Relaxed surfaces of Ru5Rh7 (R-3m)

Miller indices refer to the conventional cell with roughly a = 5.4 Å, c = 39.1 Å. A slab's termination, or an adsorbate's site, needn't be the most stable one. Unless it was free, the lattice is the bulk crystal's, which may come from another functional.

A (0001) slab (14 Rh and 10 Ru atoms), relaxed in RPBE with the first 8 atoms held:
24
Lattice="5.4533 0 0 -2.7267 4.7227 0 0 0 25.3842" pbc="T T F"
Ru 0 0 11.499
Ru 2.727 0.002 11.518
Ru 1.365 2.36 11.518
Ru 4.088 2.36 11.518
Rh 1.371 0.792 13.72
Rh 4.082 0.792 13.72
Rh 0 3.148 13.694
Rh 2.727 3.139 13.72
Rh 0 0 7.265
Rh 2.727 0 7.265
Rh -1.363 2.362 7.265
Rh 1.363 2.362 7.265
Ru 1.367 0.789 9.419
Ru 4.087 0.789 9.419
Ru 0 3.148 9.416
Ru 2.727 3.144 9.419
Rh 0 1.571 15.97
Ru 2.727 1.574 16.002
Rh -1.366 3.937 15.97
Rh 1.366 3.937 15.97
Ru 0 0 18.084
Rh 2.727 0.018 18.132
Rh 1.379 2.352 18.132
Rh 4.074 2.352 18.132

A (0001) slab with N added as an adsorbate (1 N, 14 Rh and 10 Ru atoms), relaxed in RPBE with the first 16 atoms held:
25
Lattice="5.4533 0 0 -2.7267 4.7227 0 0 0 25.3842" pbc="T T F"
Rh 0 0 6.015
Rh 2.727 0 6.015
Rh -1.363 2.362 6.015
Rh 1.363 2.362 6.015
Ru 1.367 0.789 8.169
Ru 4.087 0.789 8.169
Ru 0 3.148 8.166
Ru 2.727 3.144 8.169
Ru 0 0 10.249
Ru 2.727 0.002 10.268
Ru 1.365 2.36 10.268
Ru 4.088 2.36 10.268
Rh 0 3.148 12.444
Rh 1.371 0.792 12.47
Rh 4.082 0.792 12.47
Rh 2.727 3.139 12.47
Rh 0.011 1.577 14.733
Rh -1.356 3.943 14.733
Rh 1.37 3.94 14.682
Ru 2.732 1.578 14.764
Ru 0.046 0.027 16.896
Rh 4.071 2.35 16.859
Rh 2.688 0.014 16.964
Rh 1.356 2.321 16.964
N 1.466 3.995 17.981

A (0001) slab with N added as an adsorbate (1 N, 14 Rh and 10 Ru atoms), relaxed in RPBE with the first 16 atoms held:
25
Lattice="5.4533 0 0 -2.7267 4.7227 0 0 0 25.3842" pbc="T T F"
Rh 0 0 6.015
Rh 2.727 0 6.015
Rh -1.363 2.362 6.015
Rh 1.363 2.362 6.015
Ru 1.367 0.789 8.169
Ru 4.087 0.789 8.169
Ru 0 3.148 8.166
Ru 2.727 3.144 8.169
Ru 0 0 10.249
Ru 2.727 0.002 10.268
Ru 1.365 2.36 10.268
Ru 4.088 2.36 10.268
Rh 0 3.148 12.444
Rh 1.371 0.792 12.47
Rh 4.082 0.792 12.47
Rh 2.727 3.139 12.47
Rh 0.005 1.566 14.705
Ru 2.742 1.583 14.733
Rh -1.368 3.944 14.705
Rh 1.349 3.927 14.717
Ru 0.005 0.003 16.933
Rh -1.325 2.384 16.855
Rh 2.813 0.027 16.981
Rh 1.43 2.423 16.981
N 1.287 0.743 18.034

A (0001) slab with O added as an adsorbate (1 O, 14 Rh and 10 Ru atoms), relaxed in RPBE with the first 16 atoms held:
25
Lattice="5.4533 0 0 -2.7267 4.7227 0 0 0 25.3842" pbc="T T F"
Rh 0 0 6.015
Rh 2.727 0 6.015
Rh -1.363 2.362 6.015
Rh 1.363 2.362 6.015
Ru 1.367 0.789 8.169
Ru 4.087 0.789 8.169
Ru 0 3.148 8.166
Ru 2.727 3.144 8.169
Ru 0 0 10.249
Ru 2.727 0.002 10.268
Ru 1.365 2.36 10.268
Ru 4.088 2.36 10.268
Rh 0 3.148 12.444
Rh 1.371 0.792 12.47
Rh 4.082 0.792 12.47
Rh 2.727 3.139 12.47
Rh 0.008 1.572 14.723
Ru 2.728 1.575 14.749
Rh -1.361 3.944 14.723
Rh 1.371 3.94 14.684
Rh 4.07 2.35 16.844
Ru 0.075 0.043 16.887
Rh 2.683 0.014 16.95
Rh 1.354 2.316 16.95
O 1.498 4.013 18.098

A (0001) slab with O added as an adsorbate (1 O, 14 Rh and 10 Ru atoms), relaxed in RPBE with the first 16 atoms held:
25
Lattice="5.4533 0 0 -2.7267 4.7227 0 0 0 25.3842" pbc="T T F"
Rh 0 0 6.015
Rh 2.727 0 6.015
Rh -1.363 2.362 6.015
Rh 1.363 2.362 6.015
Ru 1.367 0.789 8.169
Ru 4.087 0.789 8.169
Ru 0 3.148 8.166
Ru 2.727 3.144 8.169
Ru 0 0 10.249
Ru 2.727 0.002 10.268
Ru 1.365 2.36 10.268
Ru 4.088 2.36 10.268
Rh 0 3.148 12.444
Rh 1.371 0.792 12.47
Rh 4.082 0.792 12.47
Rh 2.727 3.139 12.47
Rh 0.006 1.57 14.711
Ru 2.742 1.583 14.734
Rh -1.364 3.943 14.711
Rh 1.363 3.936 14.722
Ru 0 0 16.915
Rh 2.804 0.028 16.937
Rh -1.333 2.379 16.866
Rh 1.426 2.415 16.937
O 1.289 0.744 18.166
